Computed properties of BaFe2Si2N (I4/mmm)

BaFe2Si2N was modelled from CaCo2Si2N (I4/mmm; itself a constructed crystal) by replacing Co by Cu, then replacing Ca by Ba, then replacing Cu by Fe.

Method
Structure relaxed by r2SCAN in our DFT code. Relaxed separately: the hybrid HSE06 (our DFT code), PBEsol (our DFT code) and the machine-learned potential MACE-MPA-0.

Computing times, on virtual CPUs of a shared AMD EPYC server
Method | k-points | One run
r2SCAN (our DFT code) | 9×9×9 | 62 s on 1 CPU
r2SCAN (VASP) | 9×9×9 | not given
PBEsol (our DFT code) | 9×9×9 | 42 s on 1 CPU
r2SCAN+rVV10 (VASP) | 9×9×9 | not given
r2SCAN+SOC (VASP) | 9×9×9 | not given
HSE06 (our DFT code) | 7×7×7 | 42 s on 6 CPUs
MACE-MPA-0 | n/a | under 1 s on 1 CPU
PBEsol+DMFT (w2dynamics) | 10×10×10 | not given
One run is the wall time to compute the 6-atom cell from scratch, at fixed geometry with those k-points, plus any analysis of its bands, orbitals and charges, which differs between methods. DMFT's k-points and times are for primitive cells, which can have fewer atoms, and one run covers its bands and all the iterations of its loop.

r2SCAN tends to overstate a metal's moments. HSE06 tends to make a metal's bands too wide and its moments too large, so a GGA is often nearer to measurement. The density of states is a broadened average over interpolated bands, and can be 20% or more from the value at the Fermi level itself. Bulk BaFe2Si2N was computed with parallel spins. At its relaxed geometry under PBEsol, one antiparallel start ends within 15 meV per magnetic atom, so the true order is left open. That test may not hold for r2SCAN, which finds much larger moments.

Properties
Property | r2SCAN | HSE06 | PBEsol | MACE-MPA-0
Formation energy (eV/atom) | −0.461 | n/a | −0.560 | −0.451
Spin moment per atom (μB) | 0.59 | 0.85 | 0.39 | n/a
Volume per atom (Å³) | 15.95 | n/a | 15.20 | 16.00
Bulk modulus (GPa) | n/a | n/a | 126 | 92
Density of states at E_F (states/eV per atom) | 0.45 | 0.35 | 0.60 | n/a
Shear modulus (GPa) | n/a | n/a | 38 | 43

It has no band gap in r2SCAN, and the states at the Fermi level are mainly Fe d. It has none in HSE06 either. Dynamical mean-field theory (PBEsol+DMFT in w2dynamics; U = 7.2 eV and J = 0.82 eV on Fe d; a static U of 6 eV on N p) describes the paramagnet at 600 K. Such results depend on U and J, and some true Mott insulators stay metals. The paramagnet is a metal whose quasiparticles are damped, so its mass enhancement is rough. It has a mass enhancement of 2.9 and unscreened d moments of up to 1.2 μB.

Stability
At 0 K, r2SCAN finds no imaginary vibration at the zone centre.

Structure
data_BaFe2Si2N
_symmetry_space_group_name_H-M 'I4/mmm'
_symmetry_Int_Tables_number 139
_cell_length_a 3.93
_cell_length_b 3.93
_cell_length_c 12.389
_cell_angle_alpha 90
_cell_angle_beta 90
_cell_angle_gamma 90
loop_
_atom_site_label
_atom_site_fract_x
_atom_site_fract_y
_atom_site_fract_z
N1 0 0 0.5
Si1 0 0 0.3594
Ba1 0 0 0
Fe1 0 0.5 0.25